Relaxed structures from a DFT study of a regular Si-O bond near the interface of SiO2 on Si0.75Ge0.25(001) strained to Si

They can include metastable forms and reference structures, such as a clean host or a free molecule. Learned potentials proposed many of the starting structures, and made any amorphous part.

A reaction's end (Ge20H8O70Si113), relaxed in r2SCAN:
211
Lattice="10.8886 0 0 0 10.8886 0 0.5327 0.1803 30.2467" pbc="T T T"
O 2.816 8.203 0.143
O 8.327 2.716 0.239
Si 4.415 4.117 0.64
Si 1.66 7.106 0.591
Si 3.936 9.325 0.622
Si 1.288 1.286 0.706
Si 7.457 7.386 0.748
Si 9.149 9.111 0.74
Si 7.253 1.572 0.761
Si 9.446 3.782 0.828
Si 2.816 5.419 1.839
Si 5.583 8.209 1.933
Si 2.83 0.046 1.965
Si 8.325 5.532 1.954
Si 0.099 8.209 1.96
Si 5.689 2.773 2.056
Si 8.294 10.855 2.09
Si 0.045 2.608 2.172
Si 4.215 1.409 3.32
Si 1.501 4.075 3.309
Si 4.205 6.782 3.252
Si 1.471 9.562 3.337
Si 7.005 4.162 3.389
Si 9.7 6.812 3.366
Si 6.851 9.557 3.4
Si 9.611 1.283 3.517
Si 2.869 8.178 4.646
Si 2.875 2.765 4.702
Ge 0.139 5.416 4.749
Ge 5.536 5.453 4.735
Si 8.296 8.192 4.701
Ge 5.506 0.028 4.781
Si 8.309 2.766 4.772
Ge 0.124 10.825 4.836
Ge 1.517 1.403 6.144
Si 4.191 4.084 6.145
Ge 1.531 6.841 6.12
Ge 6.943 6.848 6.138
Si 4.15 9.508 6.132
Ge 6.923 1.423 6.164
Si 9.659 4.068 6.171
Si 9.606 9.481 6.184
Si 11.009 2.733 7.547
Si 5.541 2.763 7.547
Si 8.3 5.438 7.515
Si 2.868 5.452 7.524
Si 5.538 8.202 7.517
Si 10.999 8.156 7.527
Si 2.839 10.88 7.527
Si 8.284 10.899 7.527
Si 4.175 1.387 8.872
Si 9.627 1.376 8.901
Si 1.511 4.077 8.876
Si 6.944 4.093 8.894
Si 4.196 6.837 8.895
Si 9.645 6.795 8.882
Si 1.471 9.52 8.883
Si 6.906 9.554 8.877
Si 8.285 8.189 10.2
Si 2.861 2.745 10.264
Si 8.295 2.751 10.282
Ge 11.011 5.405 10.264
Ge 5.563 5.452 10.279
Si 2.844 8.201 10.268
Ge 5.511 10.911 10.269
Ge 10.976 10.865 10.281
Si 9.586 9.481 11.644
Ge 1.504 1.373 11.67
Ge 6.883 1.421 11.691
Si 4.195 4.087 11.675
Si 9.668 4.057 11.69
Ge 1.503 6.806 11.678
Ge 6.955 6.876 11.668
Si 4.151 9.562 11.686
Si 8.359 5.491 13.008
Si 10.926 8.116 13.017
Si 5.537 8.244 13.027
Si 8.214 10.832 12.985
Si 11.02 2.699 13.074
Si 5.507 2.79 13.124
Si 2.904 5.45 13.073
Si 2.804 10.88 13.114
Si 9.577 1.264 14.296
Si 6.976 4.216 14.349
Si 1.55 4.066 14.403
Si 4.234 6.906 14.418
Si 1.373 9.437 14.368
Si 6.881 9.544 14.446
Si 4.127 1.401 14.492
Si 9.628 6.814 14.497
Si 8.332 2.785 15.567
Si 10.831 10.72 15.695
Ge 11.087 5.431 15.814
Ge 5.832 5.741 15.78
Si 2.751 8.165 15.78
Si 8.269 8.236 15.834
Ge 5.513 10.937 15.848
Si 3.021 2.94 15.912
O 1.035 0.878 16.334
Si 10.032 3.634 16.931
Si 7.115 1.417 16.964
Si 4.323 4.523 16.978
Si 3.957 9.628 17.116
Si 1.862 6.47 17.18
Si 9.644 9.418 17.279
O 8.35 0.434 17.437
Si 0.776 2.039 17.431
O 2.285 2.658 17.411
O 3.166 5.558 17.426
Ge 6.954 7.153 17.512
O 10.74 8.269 17.785
H 3.059 10.553 17.863
H 9.557 3.975 18.282
H 8.283 0.159 18.374
O 6.661 2.096 18.377
O 5.007 4.094 18.39
Si 5.352 8.559 18.614
O 11.191 1.287 18.786
O 1.377 6.583 18.754
O 8.91 9.591 18.807
Si 6.275 3.463 19.136
Si 10.889 7.328 19.103
O 7.546 4.468 19.224
O 9.647 6.293 19.255
Si 8.043 6.013 19.405
O 5.933 9.859 19.467
H 9.267 9.144 19.578
O 4.741 7.542 19.763
Si 10.906 1.272 20.367
O 11.044 8.203 20.46
O 5.811 3.115 20.625
O 9.311 1.178 20.72
O 0.701 10.8 20.95
O 4.644 0.787 21.04
O 0.625 2.627 20.964
O 7.766 6.38 20.98
Si 5.633 10.405 20.967
O 3.226 2.953 21.263
Si 4.559 7.668 21.372
Si 4.692 2.343 21.486
Si 10.956 9.423 21.521
O 7.039 10.882 21.591
O 1.58 4.969 21.686
O 3.039 7.26 21.744
Si 8.602 0.218 21.833
Si 1.765 3.349 21.84
O 4.926 9.196 21.791
O 9.362 9.669 21.76
O 5.525 6.675 22.193
Si 7.027 6.131 22.406
Si 2.353 6.064 22.59
O 7.003 4.565 22.848
O 0.792 9.083 22.906
O 5.202 2.54 23.012
O 8.8 0.866 23.29
O 1.525 2.819 23.345
O 3.508 5.23 23.357
O 7.708 6.984 23.605
O 1.378 6.682 23.717
Si 6.232 3.505 23.814
H 1.996 3.222 24.082
Si 0.676 8.068 24.159
O 10.031 7.763 24.479
O 7.262 2.552 24.611
Si 8.123 1.186 24.717
O 5.389 4.36 24.904
Si 3.961 5.106 24.896
Si 8.594 7.233 24.937
O 7.191 10.807 25.152
O 1.373 8.716 25.443
O 2.789 4.193 25.557
O 4.073 6.569 25.558
O 9.34 1.436 25.748
O 8.739 5.825 25.739
O 7.968 8.376 25.909
O 5.444 8.836 25.954
H 2.861 10.642 26.115
Si 6.889 9.563 26.157
O 0.764 2.708 26.387
Si 2.149 9.475 26.643
Si 4.541 7.67 26.651
Si 10.163 2.249 26.87
Si 2.043 3.579 26.854
O 9.353 3.62 27.206
Si 8.968 5.2 27.217
O 3.227 8.404 27.254
O 3.107 2.624 27.601
O 5.269 4.175 27.654
O 6.931 10.195 27.654
O 1.631 4.811 27.803
O 5.389 6.856 27.777
O 1.079 9.972 27.753
O 10.177 6.041 27.925
O 5.378 1.466 27.961
O 7.593 5.374 28.04
O 10.354 1.212 28.106
Si 4.568 2.833 28.257
Si 6.014 5.463 28.332
Si 6.154 0.25 28.717
Si 0.579 5.548 28.782
Si 11.028 10.784 28.791
O 9.92 9.768 29.408
O 1.375 6.754 29.505
O 5.094 10.215 29.525
H 7.706 7.337 29.559
O 7.218 0.951 29.701
O 4.434 3.122 29.846
O 10.922 4.464 29.84
O 5.772 5.375 29.939
H 2.345 2.431 29.982
O 0.987 0.351 30.084

A reaction's end (Ge20H8O70Si113), relaxed in r2SCAN:
211
Lattice="10.8886 0 0 0 10.8886 0 0.5327 0.1803 30.2467" pbc="T T T"
O 2.813 8.189 0.146
O 8.323 2.702 0.242
Si 4.402 4.106 0.628
Si 1.656 7.094 0.589
Si 3.936 9.311 0.621
Si 1.275 1.273 0.7
Si 9.137 9.093 0.738
Si 7.247 1.556 0.755
Si 9.435 3.773 0.832
Si 7.448 7.368 0.752
Si 2.813 5.408 1.836
Si 5.578 8.195 1.934
Si 2.822 0.033 1.957
Si 5.676 2.757 2.044
Si 8.314 5.516 1.961
Si 0.091 8.193 1.956
Si 8.288 10.84 2.086
Si 0.045 2.603 2.168
Si 4.2 6.768 3.25
Si 4.209 1.394 3.315
Si 1.499 4.065 3.308
Si 1.465 9.546 3.33
Si 6.992 4.141 3.388
Si 9.696 6.797 3.367
Si 6.848 9.543 3.399
Si 9.61 1.27 3.507
Si 2.865 8.164 4.642
Si 2.871 2.752 4.699
Ge 0.136 5.403 4.75
Ge 5.528 5.437 4.733
Si 8.292 8.179 4.7
Si 8.306 2.746 4.768
Ge 0.12 10.812 4.828
Ge 5.503 10.902 4.779
Ge 1.514 1.387 6.138
Si 4.185 4.069 6.146
Ge 1.531 6.827 6.12
Ge 6.939 6.831 6.133
Si 4.147 9.491 6.128
Ge 6.925 1.401 6.165
Si 9.657 4.05 6.167
Si 9.604 9.469 6.178
Si 5.542 2.748 7.539
Si 11.009 2.715 7.545
Si 2.863 5.437 7.53
Si 8.296 5.42 7.508
Si 10.997 8.146 7.52
Si 5.536 8.184 7.515
Si 2.837 10.864 7.518
Si 8.286 10.876 7.535
Si 4.177 1.37 8.858
Si 9.632 1.36 8.905
Si 1.506 4.059 8.881
Si 6.942 4.075 8.889
Si 4.198 6.82 8.899
Si 9.643 6.783 8.867
Si 1.47 9.507 8.877
Si 6.907 9.524 8.882
Si 8.282 8.149 10.208
Si 2.874 2.727 10.258
Si 8.293 2.736 10.28
Ge 5.566 5.429 10.282
Ge 10.994 5.395 10.254
Si 2.841 8.19 10.262
Ge 5.515 10.899 10.257
Ge 10.987 10.851 10.287
Si 9.582 9.461 11.63
Ge 1.526 1.363 11.672
Ge 6.881 1.406 11.688
Si 4.21 4.056 11.681
Si 9.647 4.058 11.689
Ge 1.503 6.781 11.658
Ge 6.968 6.818 11.694
Si 4.158 9.554 11.671
Si 11.034 2.723 13.034
Si 10.918 8.087 12.988
Si 5.543 8.222 12.992
Si 8.211 10.813 12.971
Si 5.53 2.774 13.15
Si 2.9 5.42 13.053
Si 8.327 5.413 13.094
Si 2.852 10.89 13.123
Si 9.591 1.296 14.22
Si 1.401 9.414 14.289
Si 1.547 4.057 14.407
Si 4.253 6.865 14.363
Si 6.87 9.517 14.417
Si 4.18 1.409 14.545
Si 6.964 4.121 14.507
Si 9.64 6.785 14.493
Si 10.884 10.762 15.535
Si 8.364 2.628 15.703
Si 2.772 8.131 15.678
Ge 11.084 5.407 15.83
Ge 5.762 5.738 15.842
Si 8.253 8.197 15.79
Si 3.028 2.967 15.93
Ge 5.568 10.905 15.894
O 1.066 0.876 16.27
Si 10.07 3.601 16.975
Si 3.915 9.6 17.045
Si 9.426 9.745 17.033
Si 4.214 4.582 17.084
Si 1.816 6.561 17.147
Si 7.293 1.131 17.16
Si 0.81 1.995 17.414
O 2.318 2.607 17.426
Ge 6.919 7.18 17.506
O 3.034 5.587 17.653
H 2.986 10.528 17.746
O 8.351 10.848 17.67
H 9.659 3.947 18.347
O 10.094 8.972 18.317
O 5.01 3.936 18.352
O 6.819 1.992 18.464
O 1.145 7.198 18.49
Si 5.298 8.603 18.58
O 11.21 1.202 18.743
Si 6.343 3.41 19.099
O 7.553 4.49 19.059
O 9.617 6.416 19.147
Si 10.64 7.685 19.148
Si 8.03 6.042 19.381
O 5.753 9.998 19.364
H 7.958 9.325 19.574
O 4.761 7.58 19.751
O 7.88 8.514 20.091
Si 10.975 1.302 20.332
O 5.908 3.137 20.624
O 10.975 8.218 20.649
O 9.391 1.283 20.733
O 0.755 2.678 20.808
H 8.363 8.698 20.912
Si 5.637 10.475 20.912
O 7.86 6.103 21.014
O 0.739 10.845 20.98
O 4.645 0.844 21.081
O 3.32 3.073 21.239
Si 4.641 7.707 21.364
O 7.089 10.968 21.418
Si 4.756 2.407 21.488
O 1.638 5.052 21.596
Si 10.963 9.514 21.618
Si 1.826 3.431 21.748
Si 8.601 0.389 21.835
O 3.113 7.342 21.76
O 5.042 9.23 21.773
O 9.389 9.848 21.932
O 5.603 6.675 22.142
Si 7.074 6.067 22.42
Si 2.376 6.137 22.544
O 5.224 2.563 23.033
O 7.009 4.55 22.988
O 0.813 9.2 23.005
O 1.511 2.891 23.235
O 8.635 1.107 23.265
O 3.499 5.29 23.348
O 1.364 6.735 23.648
O 7.767 6.988 23.568
Si 6.185 3.516 23.922
H 1.934 3.292 24.003
Si 0.694 8.1 24.183
O 10.05 7.788 24.507
Si 8.051 1.234 24.761
O 7.141 2.568 24.816
Si 3.886 5.147 24.9
Si 8.611 7.232 24.927
O 5.298 4.383 24.958
O 7.191 10.784 25.125
O 2.695 4.23 25.52
O 1.405 8.658 25.502
O 3.994 6.597 25.589
O 9.315 1.428 25.749
O 8.748 5.821 25.727
O 7.957 8.36 25.899
O 5.436 8.824 25.946
Si 6.882 9.55 26.143
H 2.842 10.647 26.122
O 0.747 2.682 26.384
Si 4.529 7.678 26.671
Si 2.156 9.476 26.677
Si 2.018 3.571 26.833
Si 10.144 2.237 26.873
O 9.348 3.616 27.205
Si 8.97 5.198 27.208
O 3.254 8.443 27.315
O 3.121 2.631 27.541
O 6.924 10.193 27.636
O 5.292 4.159 27.656
O 1.619 4.779 27.818
O 5.389 6.843 27.772
O 1.075 9.977 27.774
O 10.181 6.037 27.915
O 5.361 1.45 27.966
O 7.599 5.382 28.035
O 10.33 1.201 28.111
Si 4.562 2.828 28.241
Si 6.02 5.454 28.329
Si 6.15 0.237 28.711
Si 0.573 5.538 28.782
Si 11.003 10.775 28.801
O 9.898 9.747 29.404
O 1.377 6.743 29.499
O 5.103 10.193 29.525
H 7.699 7.319 29.562
O 7.219 0.939 29.689
O 4.399 3.125 29.828
O 10.903 4.467 29.846
H 2.327 2.39 29.947
O 5.774 5.362 29.936
O 0.939 0.339 30.111

A reaction's end (Ge20H8O70Si113), relaxed in r2SCAN:
211
Lattice="10.8886 0 0 0 10.8886 0 0.5327 0.1803 30.2467" pbc="T T T"
O 2.819 8.207 0.143
O 8.329 2.719 0.24
Si 4.416 4.124 0.633
Si 1.663 7.112 0.592
Si 3.942 9.329 0.62
Si 1.291 1.29 0.702
Si 9.153 9.115 0.74
Si 7.255 1.574 0.758
Si 9.446 3.786 0.831
Si 7.459 7.391 0.75
Si 2.818 5.423 1.838
Si 5.585 8.213 1.934
Si 2.833 0.05 1.963
Si 8.326 5.535 1.957
Si 0.102 8.214 1.963
Si 5.689 2.779 2.051
Si 8.296 10.859 2.09
Si 0.046 2.61 2.172
Si 4.217 1.414 3.319
Si 1.502 4.078 3.308
Si 4.206 6.786 3.252
Si 1.474 9.566 3.337
Si 7.004 4.164 3.39
Si 9.702 6.816 3.368
Si 6.854 9.561 3.401
Si 9.612 1.287 3.518
Si 2.87 8.182 4.647
Si 2.876 2.769 4.703
Ge 5.535 5.457 4.736
Si 8.297 8.196 4.703
Ge 5.508 0.032 4.782
Si 8.309 2.769 4.774
Ge 0.14 5.419 4.751
Ge 0.125 10.829 4.838
Ge 1.518 1.407 6.145
Si 4.191 4.088 6.148
Ge 1.532 6.845 6.122
Ge 6.943 6.852 6.139
Si 4.151 9.513 6.134
Ge 6.924 1.427 6.168
Si 9.66 4.072 6.173
Si 9.607 9.485 6.187
Si 11.01 2.737 7.55
Si 5.54 2.767 7.55
Si 8.3 5.442 7.517
Si 2.867 5.456 7.528
Si 5.539 8.205 7.52
Si 10.999 8.16 7.531
Si 2.839 10.884 7.529
Si 8.285 10.902 7.532
Si 4.172 1.393 8.876
Si 9.631 1.379 8.906
Si 1.51 4.081 8.881
Si 6.944 4.097 8.896
Si 4.197 6.84 8.899
Si 9.643 6.8 8.885
Si 1.472 9.524 8.886
Si 6.905 9.557 8.88
Si 8.284 8.194 10.206
Si 2.859 2.75 10.273
Si 8.294 2.753 10.283
Ge 11.008 5.41 10.267
Ge 5.562 5.453 10.283
Si 2.844 8.204 10.273
Ge 5.507 10.914 10.271
Ge 10.983 10.87 10.289
Si 9.589 9.486 11.647
Ge 1.508 1.377 11.688
Ge 6.879 1.423 11.69
Si 4.195 4.09 11.683
Si 9.666 4.058 11.692
Ge 1.502 6.808 11.68
Ge 6.952 6.878 11.672
Si 4.147 9.569 11.692
Si 8.354 5.487 13.01
Si 10.929 8.122 13.019
Si 5.532 8.247 13.028
Si 8.213 10.838 12.983
Si 11.016 2.704 13.084
Si 5.508 2.79 13.13
Si 2.899 5.453 13.079
Si 2.81 10.884 13.137
Si 9.563 1.274 14.305
Si 1.55 4.065 14.413
Si 6.971 4.216 14.356
Si 4.219 6.921 14.42
Si 1.364 9.446 14.382
Si 6.891 9.54 14.441
Si 4.149 1.401 14.52
Si 9.63 6.809 14.488
Si 8.322 2.79 15.59
Si 10.805 10.724 15.702
Ge 11.09 5.442 15.814
Ge 5.81 5.741 15.768
Si 2.742 8.176 15.797
Si 8.269 8.221 15.822
Si 3.019 2.937 15.927
Ge 5.55 10.925 15.873
O 1.018 0.879 16.336
Si 10.034 3.651 16.936
Si 7.128 1.424 17.015
Si 4.299 4.542 16.982
Si 3.962 9.638 17.13
Si 1.837 6.491 17.205
Si 9.636 9.394 17.288
Si 0.768 2.042 17.432
O 2.282 2.645 17.426
O 3.141 5.57 17.436
Ge 6.944 7.135 17.49
O 8.377 0.473 17.569
O 10.809 8.322 17.776
H 3.078 10.577 17.876
H 9.562 3.984 18.291
H 8.697 0.751 18.44
O 6.647 2.121 18.407
O 4.998 4.123 18.388
Si 5.356 8.534 18.601
O 11.151 1.282 18.778
O 1.335 6.593 18.764
O 8.971 9.369 18.839
H 8.077 9.713 18.952
Si 6.26 3.502 19.147
Si 10.86 7.388 19.117
O 7.542 4.49 19.224
O 9.627 6.329 19.219
Si 8.037 6.04 19.404
O 6.03 9.801 19.466
O 4.74 7.526 19.75
Si 10.904 1.238 20.367
O 11.084 8.162 20.516
O 5.78 3.169 20.633
O 9.295 1.119 20.68
O 0.699 10.772 20.939
O 4.699 0.789 20.974
O 0.609 2.592 20.975
O 7.76 6.386 20.983
Si 5.658 10.384 20.951
O 3.209 2.889 21.293
Si 4.545 7.658 21.357
Si 4.699 2.331 21.481
Si 10.951 9.399 21.534
O 7.053 10.833 21.609
O 1.582 4.937 21.669
O 3.029 7.24 21.722
O 4.894 9.198 21.753
Si 8.612 0.197 21.853
Si 1.75 3.32 21.851
O 9.384 9.667 21.867
O 5.519 6.685 22.192
Si 7.019 6.133 22.407
Si 2.341 6.046 22.569
O 6.99 4.566 22.85
O 0.823 9.088 22.918
O 5.225 2.506 23.005
O 8.784 0.94 23.267
O 3.501 5.223 23.342
O 1.491 2.819 23.361
O 7.695 6.981 23.612
O 1.367 6.664 23.695
Si 6.225 3.5 23.815
H 1.958 3.232 24.095
Si 0.681 8.055 24.148
O 10.03 7.754 24.457
O 7.253 2.568 24.641
Si 8.124 1.208 24.714
O 5.366 4.348 24.896
Si 3.949 5.114 24.882
Si 8.597 7.233 24.931
O 7.21 10.811 25.136
O 4.08 6.578 25.537
O 1.368 8.669 25.457
O 2.771 4.217 25.554
O 9.349 1.444 25.74
O 8.742 5.827 25.739
O 7.982 8.382 25.905
O 5.457 8.841 25.939
Si 6.902 9.569 26.145
H 2.841 10.628 26.08
O 0.768 2.716 26.393
Si 4.553 7.675 26.634
Si 2.147 9.46 26.633
Si 10.166 2.252 26.869
Si 2.046 3.587 26.855
O 9.355 3.621 27.208
Si 8.974 5.202 27.215
O 3.244 8.41 27.247
O 3.12 2.631 27.585
O 5.286 4.176 27.648
O 6.937 10.203 27.643
O 1.085 9.967 27.749
O 1.643 4.81 27.82
O 5.4 6.856 27.759
O 10.187 6.042 27.919
O 5.383 1.468 27.96
O 7.603 5.381 28.046
O 10.358 1.209 28.1
Si 4.577 2.837 28.249
Si 6.022 5.468 28.325
Si 6.161 0.251 28.712
Si 0.583 5.553 28.785
Si 11.035 10.783 28.785
O 9.928 9.769 29.409
O 1.375 6.763 29.507
O 5.105 10.213 29.523
H 7.709 7.342 29.561
O 7.225 0.951 29.697
O 4.436 3.129 29.837
O 10.921 4.474 29.846
O 5.77 5.384 29.932
H 2.35 2.439 29.984
O 0.996 0.354 30.076

A reaction's end (Ge20H8O70Si113), relaxed in HSE06:
211
Lattice="10.8886 0 0 0 10.8886 0 0.5327 0.1803 30.2467" pbc="T T T"
O 2.822 8.183 0.173
O 8.322 2.704 0.271
Si 4.41 4.113 0.636
Si 1.666 7.087 0.609
Si 3.941 9.305 0.644
Si 1.282 1.262 0.712
Si 7.248 1.555 0.771
Si 7.46 7.368 0.78
Si 9.149 9.095 0.757
Si 9.437 3.77 0.856
Si 2.826 5.41 1.855
Si 2.819 0.02 1.976
Si 8.319 5.513 1.985
Si 0.098 8.188 1.97
Si 5.585 8.192 1.952
Si 5.675 2.756 2.052
Si 8.292 10.84 2.098
Si 0.052 2.596 2.178
Si 4.208 1.391 3.322
Si 1.507 4.06 3.314
Si 4.207 6.769 3.265
Si 1.468 9.537 3.346
Si 6.992 4.136 3.398
Si 9.7 6.796 3.379
Si 6.854 9.541 3.408
Si 9.614 1.268 3.516
Si 2.875 2.75 4.706
Ge 5.531 5.434 4.743
Si 2.87 8.161 4.652
Si 8.297 8.178 4.706
Si 8.309 2.745 4.772
Ge 0.143 5.398 4.755
Ge 0.121 10.808 4.836
Ge 5.504 10.901 4.783
Ge 1.516 1.385 6.142
Ge 1.535 6.823 6.126
Ge 6.942 6.83 6.138
Si 4.151 9.49 6.133
Ge 6.928 1.399 6.168
Si 9.66 4.048 6.169
Si 4.186 4.066 6.152
Si 9.605 9.467 6.185
Si 5.544 2.747 7.539
Si 11.009 2.714 7.546
Si 2.866 5.434 7.533
Si 8.301 5.417 7.508
Si 10.999 8.144 7.52
Si 5.537 8.184 7.516
Si 2.841 10.861 7.52
Si 8.288 10.874 7.536
Si 4.179 1.37 8.854
Si 9.631 1.36 8.902
Si 1.508 4.057 8.879
Si 6.946 4.073 8.885
Si 4.199 6.821 8.897
Si 9.644 6.782 8.863
Si 1.472 9.504 8.872
Si 6.909 9.523 8.879
Si 2.876 2.726 10.25
Ge 10.996 5.396 10.249
Si 8.284 8.148 10.2
Si 8.293 2.735 10.274
Ge 5.568 5.428 10.274
Si 2.841 8.19 10.257
Ge 10.988 10.85 10.278
Ge 5.518 10.899 10.252
Si 9.583 9.46 11.619
Ge 1.528 1.361 11.661
Ge 6.881 1.407 11.685
Si 4.21 4.055 11.67
Si 9.646 4.058 11.678
Ge 1.504 6.782 11.655
Ge 6.969 6.819 11.685
Si 4.155 9.555 11.661
Si 11.034 2.723 13.016
Si 2.903 5.418 13.041
Si 10.916 8.092 12.981
Si 5.539 8.223 12.977
Si 8.214 10.807 12.96
Si 5.525 2.775 13.14
Si 8.326 5.412 13.08
Si 2.853 10.889 13.112
Si 9.597 1.294 14.2
Si 4.252 6.866 14.346
Si 1.403 9.419 14.28
Si 1.545 4.054 14.385
Si 6.865 9.515 14.4
Si 4.174 1.409 14.533
Si 6.961 4.122 14.487
Si 9.632 6.788 14.475
Si 10.88 10.762 15.523
Si 8.363 2.626 15.668
Si 2.776 8.13 15.661
Ge 11.082 5.408 15.797
Ge 5.761 5.74 15.824
Si 8.236 8.19 15.773
Si 3.014 2.964 15.912
Ge 5.566 10.903 15.876
O 1.046 0.863 16.289
Si 10.06 3.606 16.938
Si 3.919 9.596 17.032
Si 9.412 9.74 17.003
Si 7.294 1.138 17.131
Si 4.206 4.581 17.059
Si 1.811 6.558 17.12
Si 0.795 2.004 17.407
O 2.302 2.612 17.402
Ge 6.912 7.175 17.501
O 3.027 5.585 17.623
O 8.348 10.852 17.633
H 2.987 10.526 17.723
O 5.012 3.94 18.32
H 9.625 3.97 18.297
O 10.079 8.96 18.279
O 6.826 2.012 18.426
O 1.13 7.194 18.454
Si 5.29 8.6 18.578
O 11.195 1.249 18.753
Si 6.336 3.415 19.077
O 7.54 4.5 19.067
O 9.613 6.418 19.144
Si 10.634 7.686 19.12
Si 8.028 6.048 19.387
O 5.743 9.992 19.362
H 7.938 9.289 19.527
O 4.755 7.582 19.752
O 7.876 8.497 20.069
Si 10.961 1.322 20.341
O 5.882 3.123 20.591
O 10.985 8.236 20.608
O 9.38 1.293 20.745
O 0.735 2.689 20.839
H 8.362 8.712 20.878
Si 5.628 10.471 20.908
O 7.866 6.103 21.019
O 0.726 10.859 20.968
O 4.634 0.836 21.073
O 3.303 3.061 21.242
Si 4.644 7.707 21.363
O 7.081 10.964 21.411
Si 4.742 2.399 21.471
O 1.638 5.051 21.619
Si 10.956 9.519 21.588
Si 8.593 0.378 21.827
Si 1.82 3.431 21.767
O 3.121 7.333 21.762
O 5.035 9.231 21.771
O 9.378 9.837 21.887
O 5.616 6.688 22.141
Si 7.08 6.07 22.423
Si 2.377 6.142 22.555
O 5.224 2.559 23.007
O 6.993 4.554 22.985
O 0.793 9.203 22.979
O 8.637 1.059 23.272
O 1.517 2.89 23.254
O 3.494 5.298 23.364
O 1.366 6.756 23.647
O 7.777 6.974 23.579
Si 6.177 3.506 23.905
H 1.927 3.299 24.02
Si 0.689 8.12 24.171
O 10.052 7.802 24.51
Si 8.051 1.226 24.761
O 7.141 2.557 24.784
Si 3.887 5.138 24.91
Si 8.62 7.239 24.935
O 5.282 4.348 24.953
O 7.189 10.79 25.154
O 2.686 4.241 25.536
O 1.407 8.7 25.474
O 4.023 6.583 25.597
O 9.314 1.446 25.741
O 8.772 5.837 25.746
O 7.957 8.368 25.897
O 5.441 8.819 25.97
H 2.857 10.655 26.147
Si 6.882 9.551 26.162
O 0.751 2.68 26.401
Si 4.532 7.669 26.68
Si 2.156 9.48 26.673
Si 2.019 3.573 26.847
Si 10.144 2.238 26.873
O 9.354 3.62 27.209
Si 8.98 5.202 27.22
O 3.241 8.427 27.298
O 3.13 2.642 27.549
O 5.313 4.152 27.669
O 6.916 10.192 27.655
O 1.614 4.769 27.839
O 5.381 6.836 27.788
O 1.071 9.969 27.771
O 10.186 6.031 27.941
O 5.356 1.449 27.998
O 7.604 5.391 28.035
O 10.323 1.185 28.097
Si 4.568 2.833 28.255
Si 6.028 5.453 28.339
Si 6.149 0.237 28.734
Si 0.576 5.531 28.807
Si 11.006 10.772 28.799
O 9.913 9.746 29.424
O 1.39 6.725 29.525
H 7.716 7.309 29.593
O 5.112 10.194 29.556
O 7.219 0.941 29.708
O 4.393 3.146 29.835
O 10.903 4.469 29.873
O 5.787 5.359 29.945
H 2.368 2.382 29.984
O 0.949 0.354 30.094
